Relaxed point defects in Cd5Sn3Ge2N10 (I-4)

Each is one defect in a periodic cell, named by the atoms that it adds and removes. Nearby atoms may have rearranged, and its site needn't be the most stable one. Unless it was free, the lattice is the bulk crystal's, which may come from another functional.

Sn in place of one N atom (Cd30Ge12N59Sn19, charge -1), loosely relaxed in r2SCAN:
120
Lattice="-11.2063 0 0 0 -11.2063 0 -5.6031 -5.6031 13.8974" pbc="T T T"
Sn -7.879 -10.1 0.03
Cd -6.625 -2.256 0.04
Sn -3.244 -1.138 0.048
Cd -4.468 -8.953 0.084
N -10.758 -7.365 1.149
Sn -0.854 -3.795 1.11
N -9.349 -10.882 1.235
N -6.373 -9.354 1.234
N -7.182 -6.4 1.194
N -4.222 -4.888 1.189
N -8.496 -2.598 1.198
N -4.763 -1.871 1.244
N -1.836 -11.436 1.256
N -2.595 -8.508 1.257
Cd -5.565 -11.213 2.296
Ge -2.23 -9.983 2.348
Ge -6.755 -7.855 2.304
Cd -3.37 -6.656 2.306
Cd -7.908 -4.518 2.278
Ge -4.493 -3.399 2.311
Ge -8.928 -1.147 2.313
Cd -10.06 -9.079 2.364
Sn -11.2 -5.846 2.479
Cd -1.226 -1.845 2.695
N -6.026 -3.79 3.33
N -7.417 -11.979 3.375
N -3.73 -10.4 3.408
N -8.211 -8.247 3.417
N -5.254 -7.439 3.355
N -11.947 -9.694 3.474
N -3.123 -3.03 3.535
N -10.344 -1.43 3.525
N -9.568 -5.289 3.6
N -1.647 -6.174 3.686
Cd -3.402 -12.281 4.625
Cd -7.833 -10.131 4.574
Sn -4.503 -8.899 4.596
Cd -5.602 -5.594 4.613
Cd -10.098 -3.374 4.638
Sn -6.724 -2.308 4.564
Sn -11.144 -11.153 4.697
Sn -8.843 -6.797 4.739
Sn -2.306 -4.517 4.693
Cd -12.325 -7.955 4.852
N -5.224 -12.812 5.774
N -12.695 -11.957 5.803
N -6.025 -9.602 5.776
N -11.985 -3.741 5.849
N -8.189 -3.013 5.834
N -9.637 -10.46 5.892
N -3.062 -8.276 5.928
N -10.383 -7.508 5.915
N -7.376 -6.004 5.941
N -3.793 -5.259 5.92
Ge -12.343 -13.441 6.903
Cd -8.938 -12.368 6.909
Cd -11.196 -5.612 6.884
Ge -7.811 -4.479 6.941
Sn -5.62 -11.209 6.975
Cd -13.442 -10.133 6.953
Ge -10.017 -8.995 6.984
Cd -6.678 -7.853 7.034
Ge -3.39 -6.754 6.966
Cd -4.498 -3.379 6.952
N -10.833 -13.063 7.946
N -13.833 -13.784 7.991
N -11.551 -9.391 7.985
N -13.057 -6.377 7.979
N -9.338 -4.859 7.965
N -8.551 -8.639 8.082
N -4.828 -7.112 8.109
N -6.355 -4.083 8.058
N -7.215 -11.649 8.173
N -4.003 -10.805 8.162
Sn -10.106 -14.566 9.143
Cd -13.453 -4.479 9.135
Cd -11.167 -11.239 9.212
Sn -12.302 -7.882 9.162
Cd -8.918 -6.711 9.174
Sn -5.586 -5.578 9.249
Sn -14.514 -12.349 9.311
Sn -7.879 -10.114 9.348
Cd -6.709 -13.484 9.359
Cd -4.459 -8.954 9.351
N -11.627 -15.22 10.343
N -10.778 -7.175 10.327
N -8.657 -13.904 10.426
N -13.732 -8.594 10.447
N -7.096 -6.334 10.407
N -15.278 -4.802 10.402
N -4.819 -13.059 10.524
N -12.982 -11.606 10.465
N -9.374 -10.878 10.545
N -6.357 -9.349 10.5
Cd -14.478 -6.656 11.436
Cd -7.825 -15.72 11.543
Ge -9.028 -12.453 11.527
Ge -13.355 -10.096 11.509
Cd -10.138 -8.944 11.511
Ge -6.699 -7.8 11.51
Ge -15.665 -14.587 11.561
Cd -12.328 -13.471 11.578
Cd -5.596 -11.187 11.633
Sn -11.162 -5.591 11.567
N -5.131 -7.351 12.441
N -7.488 -12.129 12.528
N -8.255 -8.114 12.522
N -5.958 -15.008 12.609
N -14.839 -10.45 12.557
N -14.179 -14.236 12.653
N -10.483 -12.748 12.688
N -11.918 -9.718 12.658
N -12.771 -6.021 12.752
N -9.578 -5.185 12.795
Cd -8.28 -10.251 13.432
Sn -15.502 -8.833 13.677
Sn -6.716 -13.529 13.838
Cd -14.611 -12.325 13.81
Sn -11.3 -11.258 13.886
Cd -16.788 -5.66 13.868

Sn in place of one N atom (Cd30Ge12N59Sn19, charge +4, atomic moments summing to 0.7 μB), loosely relaxed in r2SCAN:
120
Lattice="-11.2063 0 0 0 -11.2063 0 -5.6031 -5.6031 13.8974" pbc="T T T"
Cd -4.5 -8.925 0.048
Cd -6.646 -2.245 0.038
Sn -3.29 -1.147 0.02
Sn -7.933 -10 0.077
N -10.806 -7.122 1.05
N -11.618 -3.98 1.1
N -2.593 -8.564 1.24
N -7.086 -6.389 1.172
N -4.093 -4.843 1.195
N -8.573 -2.667 1.201
N -6.36 -9.346 1.274
N -4.782 -1.858 1.266
N -1.869 -11.596 1.381
Sn -10.998 -11.15 1.64
Cd -5.575 -11.207 2.288
Ge -6.684 -7.816 2.313
Cd -3.377 -6.681 2.297
Sn -11.21 -5.565 2.325
Cd -7.765 -4.603 2.316
Ge -4.48 -3.397 2.313
Ge -2.346 -10.019 2.352
Cd -9.971 -8.581 2.405
Cd -1.292 -2.444 2.381
Ge -8.782 -1.559 2.596
N -11.828 -9.843 3.261
N -10.504 -1.37 3.302
N -5.21 -7.412 3.378
N -5.976 -3.783 3.371
N -7.405 -12.03 3.487
N -3.749 -10.406 3.462
N -8.145 -8.158 3.46
N -1.597 -6.021 3.515
N -9.578 -5.177 3.508
N -3.054 -3.06 3.486
Cd -3.345 -12.323 4.583
Cd -7.83 -10.076 4.597
Sn -4.498 -8.874 4.628
Cd -12.305 -7.831 4.723
Sn -8.874 -6.683 4.739
Cd -5.579 -5.607 4.673
Sn -2.31 -4.524 4.732
Sn -6.615 -2.36 4.694
Sn -11.194 -11.179 4.79
Cd -10.088 -3.44 4.819
N -5.123 -12.817 5.822
N -12.728 -11.96 5.836
N -9.645 -10.44 5.849
N -6.018 -9.592 5.773
N -10.418 -7.479 5.846
N -2.981 -8.214 5.852
N -7.402 -5.957 5.942
N -11.986 -3.73 5.868
N -8.182 -2.989 5.867
N -3.773 -5.248 5.952
Cd -8.946 -12.333 6.949
Cd -13.43 -10.063 6.942
Ge -12.344 -13.438 6.951
Sn -5.582 -11.189 6.976
Ge -10.039 -8.955 6.953
Cd -6.693 -7.834 7.018
Ge -3.357 -6.751 6.989
Cd -11.206 -5.616 6.984
Ge -7.82 -4.467 6.997
Cd -4.462 -3.386 7.051
N -13.804 -13.792 8.049
N -10.834 -13.029 7.965
N -11.545 -9.367 7.973
N -8.571 -8.593 8.044
N -13.056 -6.377 8.041
N -9.343 -4.83 8.03
N -7.203 -11.629 8.129
N -3.964 -10.751 8.134
N -4.829 -7.119 8.089
N -6.353 -4.092 8.093
Sn -10.111 -14.509 9.194
Cd -11.192 -11.199 9.245
Sn -12.278 -7.895 9.207
Cd -8.934 -6.708 9.229
Cd -13.465 -4.49 9.216
Cd -6.721 -13.453 9.33
Sn -14.463 -12.279 9.282
Sn -7.919 -10.109 9.281
Sn -5.591 -5.607 9.256
Cd -4.459 -8.945 9.351
N -11.623 -15.2 10.392
N -8.647 -13.784 10.448
N -4.798 -13.007 10.419
N -6.386 -9.389 10.439
N -10.778 -7.191 10.415
N -13.002 -11.559 10.529
N -9.385 -10.826 10.526
N -13.743 -8.601 10.469
N -7.071 -6.341 10.516
N -15.323 -4.853 10.505
Cd -7.972 -15.636 11.452
Ge -15.622 -14.468 11.479
Cd -5.598 -11.21 11.547
Ge -6.769 -7.928 11.495
Cd -14.417 -6.742 11.471
Cd -12.268 -13.41 11.576
Ge -8.988 -12.324 11.573
Ge -13.399 -10.066 11.583
Cd -10.104 -8.983 11.594
Sn -11.214 -5.583 11.607
N -6.01 -14.79 12.464
N -5.173 -7.592 12.477
N -14.156 -14.176 12.604
N -7.472 -11.963 12.628
N -14.926 -10.433 12.625
N -10.437 -12.703 12.702
N -11.952 -9.692 12.717
N -8.208 -8.211 12.653
Cd -5.615 -5.59 12.805
N -9.59 -5.183 12.812
N -12.823 -5.979 12.85
Sn -6.758 -13.459 13.832
Cd -14.511 -12.301 13.772
Cd -7.882 -10.11 13.802
Sn -15.679 -8.962 13.821
Sn -11.19 -11.203 13.886

Sn in place of one Cd atom (Cd29Ge12N60Sn19, charge +2), relaxed in r2SCAN:
120
Lattice="-11.2063 0 0 0 -11.2063 0 -5.6031 -5.6031 13.8974" pbc="T T T"
Cd -0.03 -11.206 0.012
Sn -5.597 -5.601 0.021
Sn -3.326 -1.106 0.022
Sn -7.895 -10.094 0.076
Cd -4.481 -8.911 0.059
Sn -6.739 -2.26 0.067
N -10.78 -7.207 1.1
N -11.582 -3.98 1.131
N -4.965 -1.911 1.149
N -6.371 -9.338 1.229
N -2.583 -8.584 1.224
N -7.115 -6.36 1.175
N -4.09 -4.843 1.186
N -8.499 -2.593 1.156
N -1.881 -11.591 1.278
N -9.379 -10.856 1.262
Ge -2.236 -10.066 2.324
Cd -10.107 -8.968 2.346
Ge -6.744 -7.828 2.302
Cd -3.365 -6.721 2.296
Sn -11.2 -5.613 2.317
Cd -7.848 -4.555 2.333
Ge -4.494 -3.411 2.311
Cd -1.112 -2.23 2.342
Ge -8.956 -1.112 2.342
Cd -5.591 -11.156 2.361
N -7.442 -11.983 3.38
N -3.739 -10.427 3.392
N -11.959 -9.716 3.42
N -8.232 -8.185 3.385
N -5.242 -7.432 3.35
N -5.997 -3.772 3.351
N -3.009 -3 3.361
N -10.429 -1.527 3.405
N -1.61 -6.009 3.505
N -9.605 -5.185 3.525
Cd -3.339 -12.32 4.575
Sn -11.196 -11.218 4.615
Cd -7.864 -10.077 4.575
Sn -4.488 -8.905 4.586
Cd -5.608 -5.61 4.646
Sn -6.722 -2.294 4.6
Cd -12.329 -7.868 4.693
Sn -8.913 -6.732 4.693
Sn -2.305 -4.469 4.669
Cd -10.088 -3.343 4.723
N -6.02 -9.605 5.749
N -5.178 -12.813 5.752
N -12.7 -11.961 5.809
N -9.699 -10.465 5.816
N -3.019 -8.224 5.859
N -10.437 -7.478 5.865
N -7.438 -5.965 5.907
N -3.775 -5.228 5.895
N -11.997 -3.726 5.86
N -8.188 -2.974 5.872
Ge -12.347 -13.426 6.933
Cd -8.974 -12.313 6.933
Cd -13.438 -10.103 6.904
Ge -10.069 -8.99 6.925
Ge -3.381 -6.738 6.95
Cd -11.209 -5.599 6.928
Sn -5.595 -11.207 6.957
Cd -6.711 -7.836 6.973
Ge -7.832 -4.462 6.966
Cd -4.493 -3.368 6.989
N -13.827 -13.768 8.038
N -10.847 -13.043 7.998
N -11.574 -9.379 7.981
N -8.583 -8.629 8.02
N -13.074 -6.374 8.01
N -9.348 -4.826 8.022
N -4.85 -7.105 8.062
N -6.36 -4.093 8.077
N -7.203 -11.629 8.157
N -3.986 -10.782 8.16
Sn -10.095 -14.52 9.215
Cd -11.201 -11.204 9.245
Sn -12.327 -7.894 9.185
Cd -8.937 -6.727 9.168
Cd -13.479 -4.479 9.163
Cd -6.721 -13.469 9.345
Sn -14.502 -12.313 9.335
Sn -7.888 -10.082 9.309
Cd -4.49 -8.936 9.322
Sn -5.611 -5.607 9.256
N -11.648 -15.214 10.391
N -10.789 -7.229 10.376
N -8.639 -13.825 10.508
N -4.807 -13.079 10.522
N -9.377 -10.832 10.532
N -6.379 -9.335 10.516
N -13.785 -8.549 10.505
N -7.115 -6.353 10.463
N -15.301 -4.861 10.453
N -13.013 -11.536 10.57
Cd -7.829 -15.69 11.54
Cd -14.61 -6.699 11.52
Ge -15.668 -14.603 11.567
Cd -12.311 -13.435 11.604
Ge -8.982 -12.331 11.59
Cd -5.613 -11.216 11.565
Ge -13.461 -10.036 11.581
Cd -10.058 -8.979 11.569
Ge -6.744 -7.823 11.567
Sn -11.181 -5.613 11.55
N -5.963 -14.984 12.629
N -14.157 -14.284 12.648
N -5.238 -7.426 12.635
N -10.473 -12.668 12.689
N -7.475 -11.976 12.66
N -14.934 -10.436 12.656
N -8.229 -8.186 12.674
N -12 -9.574 12.793
N -9.617 -5.166 12.778
N -12.756 -6.143 12.863
Sn -6.722 -13.499 13.838
Cd -14.545 -12.359 13.802
Cd -7.837 -10.084 13.834
Sn -15.692 -8.922 13.818

One Cd vacancy (Cd59Ge24N120Sn36, charge -2), relaxed in r2SCAN:
239
Lattice="11.2063 11.2063 0 5.6031 5.6031 13.8974 16.8094 -5.6031 -4.6325" pbc="T T T"
Sn 22.411 0.001 -4.633
N 17.222 -1.598 -3.512
N 14.227 -2.974 -3.398
N 20.91 -0.748 -3.437
N 23.195 3.732 -3.401
N 26.18 5.248 -3.362
Ge 10.061 -2.227 -2.335
Cd 13.448 -1.106 -2.322
Sn 16.808 0 -2.287
Cd 20.169 1.101 -2.323
Ge 23.558 2.222 -2.337
Ge 19.025 4.45 -2.293
Cd 22.412 5.602 -2.33
Ge 25.798 6.754 -2.295
Cd 17.907 -3.341 -2.238
Cd 15.709 3.344 -2.237
N 11.562 -1.839 -1.28
N 10.836 1.826 -1.276
N 22.056 1.835 -1.282
N 20.55 4.828 -1.256
N 24.274 6.376 -1.256
N 19.791 -2.545 -1.214
N 13.83 2.544 -1.213
N 17.576 4.077 -1.161
N 13.081 6.379 -1.243
N 16.066 7.11 -1.198
N 27.246 7.132 -1.163
N 19.78 8.625 -1.241
N 15.196 -0.421 -1.097
N 7.2 0.419 -1.116
N 18.421 0.419 -1.098
Sn 10.094 3.306 -0.052
Sn 21.301 3.316 -0.063
Cd 13.488 4.462 -0.079
Cd 24.688 4.487 -0.082
Cd 8.943 6.729 -0.089
Cd 20.138 6.715 -0.08
Sn 12.323 7.896 -0.063
Sn 23.525 7.887 -0.061
Sn 7.886 -1.121 0.049
Cd 11.21 -0.006 -0.001
Cd 22.41 0.002 -0.003
Sn 16.803 5.596 0.004
Sn 28.019 5.615 0.004
Sn 19.06 -1.104 0.126
Sn 3.302 1.125 0.064
Sn 14.558 1.103 0.128
Cd 6.719 2.261 0.081
Cd 15.685 8.936 0.074
Cd 15.71 -2.193 0.196
Cd 17.909 2.193 0.194
N 11.632 3.994 1.113
N 22.844 4.007 1.098
N 10.787 7.205 1.108
N 21.981 7.196 1.1
N 17.618 -1.972 1.223
N 4.822 1.873 1.248
N 16.002 1.972 1.221
N 8.627 2.625 1.234
N 19.863 2.639 1.234
N 26.515 4.846 1.194
N 15.278 4.927 1.209
N 7.115 6.353 1.185
N 18.309 6.361 1.193
N 13.774 8.601 1.229
N 24.962 8.565 1.236
N 17.581 9.34 1.246
N 9.364 -0.362 1.26
N 20.603 -0.346 1.274
N 13.016 0.345 1.276
N 1.818 0.387 1.286
Ge 13.392 -1.162 2.348
Cd 5.595 0.003 2.319
Ge 8.98 1.135 2.326
Ge 20.226 1.161 2.347
Cd 12.321 2.221 2.347
Cd 23.554 2.245 2.325
Ge 4.454 3.386 2.316
Ge 15.652 3.415 2.283
Cd 7.838 4.497 2.287
Cd 19.036 4.491 2.285
Sn 11.215 5.601 2.311
Sn 22.413 5.602 2.313
Cd 14.561 6.746 2.301
Cd 25.789 6.715 2.288
Ge 17.939 7.825 2.308
Ge 29.173 7.791 2.287
Cd 10.1 8.979 2.33
Cd 21.273 8.959 2.327
Ge 13.42 10.081 2.33
N 14.837 -0.813 3.409
N 7.468 0.775 3.389
N 18.782 0.813 3.409
N 10.447 1.501 3.439
N 21.737 1.532 3.421
N 14.173 3.05 3.395
N 25.402 3.027 3.404
N 5.975 3.772 3.356
N 17.158 3.797 3.356
N 16.44 7.447 3.372
N 27.666 7.41 3.358
N 8.236 8.181 3.39
N 19.422 8.179 3.403
N 11.947 9.706 3.434
N 23.088 9.673 3.424
N 14.934 10.438 3.392
N 9.608 5.181 3.511
N 20.807 5.184 3.516
N 12.801 6.035 3.533
N 24.017 6.022 3.517
Cd 19 -1.094 4.435
Cd 14.618 1.094 4.436
Sn 17.915 2.256 4.505
Sn 26.908 8.952 4.507
Sn 22.407 0.007 4.627
Sn 6.719 2.292 4.581
Cd 16.808 5.603 4.635
Cd 28.016 5.606 4.639
Sn 15.689 8.928 4.585
Cd 19.076 10.085 4.562
Sn 22.417 11.198 4.628
Cd 14.531 12.352 4.561
Cd 10.088 3.336 4.702
Cd 21.273 3.326 4.706
Sn 13.494 4.487 4.69
Sn 24.701 4.486 4.688
Sn 8.923 6.721 4.679
Sn 20.122 6.72 4.687
Cd 12.326 7.884 4.709
Cd 23.55 7.879 4.708
N 16.391 1.61 5.725
N 28.435 9.593 5.725
N 20.886 -0.762 5.79
N 12.732 0.761 5.791
N 19.356 2.987 5.844
N 25.468 8.22 5.846
N 17.229 9.608 5.755
N 20.906 10.457 5.832
N 12.736 11.885 5.841
N 16.39 12.813 5.753
N 8.185 2.973 5.868
N 11.979 3.736 5.881
N 23.186 3.733 5.875
N 14.974 5.237 5.912
N 26.183 5.23 5.911
N 7.447 5.961 5.892
N 18.64 5.977 5.911
N 10.432 7.471 5.879
N 21.637 7.471 5.875
N 14.236 8.221 5.87
Sn 16.809 -0.002 6.915
Cd 20.157 1.109 6.867
Ge 12.356 2.21 6.921
Ge 23.545 2.221 6.936
Cd 11.206 5.603 6.95
Cd 22.412 5.602 6.949
Ge 10.074 8.985 6.941
Ge 21.277 8.982 6.938
Cd 13.453 10.073 6.942
Cd 24.666 10.097 6.87
Cd 20.182 12.31 6.925
Cd 4.489 3.382 6.979
Cd 15.71 3.355 6.953
Ge 7.827 4.463 6.958
Ge 19.027 4.457 6.952
Ge 14.59 6.739 6.967
Ge 25.795 6.749 6.952
Cd 17.919 7.839 6.981
Cd 29.115 7.848 6.954
Sn 16.809 11.211 6.961
N 10.851 1.825 7.989
N 22.032 1.83 7.98
N 13.835 2.572 8.024
N 9.339 4.825 8.022
N 20.539 4.824 8.02
N 13.075 6.378 8.027
N 24.284 6.381 8.021
N 19.793 8.624 8.037
N 30.991 8.632 8.023
N 11.573 9.366 8.006
N 22.791 9.374 7.98
N 13.844 13.759 8.029
N 18.408 0.422 8.133
N 6.362 4.099 8.074
N 17.556 4.098 8.069
N 16.059 7.107 8.078
N 27.267 7.106 8.069
N 26.417 10.781 8.134
N 15.217 10.776 8.173
N 18.421 11.621 8.163
Sn 10.092 3.306 9.205
Sn 21.291 3.31 9.211
Cd 13.47 4.47 9.182
Cd 24.671 4.488 9.2
Cd 8.934 6.722 9.193
Cd 20.153 6.716 9.2
Sn 12.321 7.887 9.221
Sn 23.532 7.896 9.212
Cd 22.408 0.01 9.262
Cd 17.933 2.261 9.329
Sn 16.811 5.598 9.266
Cd 26.891 8.942 9.332
Sn 19.109 10.08 9.333
Sn 30.307 10.099 9.305
Cd 22.416 11.193 9.263
Sn 14.522 12.323 9.327
Sn 25.724 12.311 9.307
Cd 17.929 13.472 9.341
Cd 15.696 8.933 9.356
N 11.624 3.998 10.377
N 10.78 7.204 10.385
N 21.998 7.204 10.387
N 15.298 4.849 10.453
N 7.108 6.349 10.465
N 18.313 6.348 10.461
N 13.783 8.574 10.507
N 24.994 8.575 10.501
N 17.593 9.33 10.519
N 13.043 11.565 10.546
N 24.248 11.559 10.536
N 16.038 13.071 10.517
N 27.233 13.075 10.497
N 19.839 13.829 10.498
N 20.593 10.828 10.552
Cd 7.834 4.493 11.554
Sn 11.197 5.598 11.584
Cd 14.575 6.703 11.557
Ge 17.961 7.815 11.583
Cd 10.093 8.972 11.614
Ge 13.429 10.062 11.599
Cd 16.817 11.201 11.585
Ge 20.197 12.342 11.593
Cd 23.521 13.429 11.598
Ge 15.661 14.599 11.553
N 17.166 14.983 12.621
N 8.22 8.184 12.667
N 11.957 9.696 12.709
N 14.943 10.424 12.656
N 9.594 5.186 12.793
